Relaxed point defects in SnGeO4 (P-421m)

Each is one defect in a periodic cell, named by the atoms that it adds and removes. Nearby atoms may have rearranged, and its site needn't be the most stable one. Unless it was free, the lattice is the bulk crystal's, which may come from another functional.

One O vacancy (Ge16O63Sn16), relaxed in HSE06:
95
Lattice="0 9.1616 -6.0631 9.1616 9.1616 -12.1262 0 -18.3231 0" pbc="T T T"
Sn 9.15 11.441 -17.389
O 8.231 -1.38 -15.829
O 8.3 3.216 -15.756
O 8.238 7.797 -15.821
O 8.236 12.363 -15.821
O 7.803 -3.669 -14.498
O 7.712 0.841 -14.477
O 7.769 5.511 -14.495
O 7.793 10.084 -14.501
Ge 9.154 -2.3 -14.445
Ge 8.975 2.104 -14.427
Ge 9.154 6.901 -14.438
O 8.313 -6.016 -12.975
O 5.491 -3.105 -12.971
O 8.29 -1.448 -12.982
O 5.423 1.418 -12.982
O 8.322 3.14 -13.016
O 5.422 6.006 -12.991
O 8.307 7.746 -12.98
O 5.456 10.598 -12.98
Sn 6.878 -4.578 -12.918
Sn 6.796 -0.075 -12.884
Sn 6.866 4.583 -12.926
Sn 6.889 9.179 -12.924
O 6.04 -5.447 -11.256
O 7.748 -3.749 -11.251
Sn 4.529 -2.342 -11.342
O 7.709 0.838 -11.286
Sn 4.579 2.292 -11.328
O 6.024 3.718 -11.275
O 7.745 5.417 -11.282
Sn 4.578 6.869 -11.336
O 6.016 8.306 -11.291
Sn 4.578 11.461 -11.336
O 7.736 -8.296 -11.242
O 5.985 -0.887 -11.228
Ge 6.836 -9.197 -9.841
O 5.491 -7.802 -9.766
O 3.668 -5.951 -9.765
Ge 6.858 -4.564 -9.803
O 5.478 -3.224 -9.763
O 3.647 -1.393 -9.763
Ge 6.863 -0.008 -9.805
O 5.506 1.367 -9.758
Ge 6.876 4.586 -9.818
O 5.535 5.967 -9.784
O 3.677 7.826 -9.784
O 3.675 3.195 -9.736
O 3.201 -3.671 -8.451
O 5.94 -10.093 -8.449
O 3.202 -8.23 -8.435
Ge 4.571 -6.879 -8.382
O 5.964 -5.52 -8.434
Ge 4.574 -2.297 -8.381
O 5.95 -0.922 -8.423
O 3.221 0.898 -8.432
Ge 4.61 2.283 -8.375
O 5.966 3.671 -8.433
O 3.303 5.593 -8.42
Ge 4.602 6.893 -8.379
O 0.85 1.451 -6.953
Sn 2.189 4.479 -7.019
O 3.766 -10.542 -6.908
Sn 2.293 -9.154 -6.855
O 0.856 -7.72 -6.912
O 3.733 -6.014 -6.924
Sn 2.286 -4.585 -6.87
O 0.857 -3.139 -6.924
O 3.715 -1.449 -6.928
Sn 2.292 -0.006 -6.863
O 3.745 3.124 -6.944
O 0.834 6.035 -6.944
O 3.1 -12.933 -5.291
Sn 0.022 -6.85 -5.251
Sn 0.001 -2.293 -5.265
Sn 0.009 6.868 -5.273
O 1.424 -9.993 -5.193
O 3.122 -8.285 -5.188
O 1.449 -5.423 -5.189
O 3.147 -3.724 -5.2
O 1.427 -0.847 -5.212
O 3.127 0.874 -5.219
O 1.415 3.705 -5.227
Ge 2.286 -13.747 -3.796
Ge 2.296 0.005 -3.755
O 0.92 -12.365 -3.702
Ge 2.307 -9.175 -3.74
Ge 2.345 -4.526 -3.709
O 0.905 -3.196 -3.672
O 0.911 1.365 -3.695
O 0.925 -7.733 -3.63
O 1.371 -14.662 -2.384
O 1.352 -10.068 -2.371
O 1.381 -0.905 -2.37
Ge 0.006 2.296 -2.313
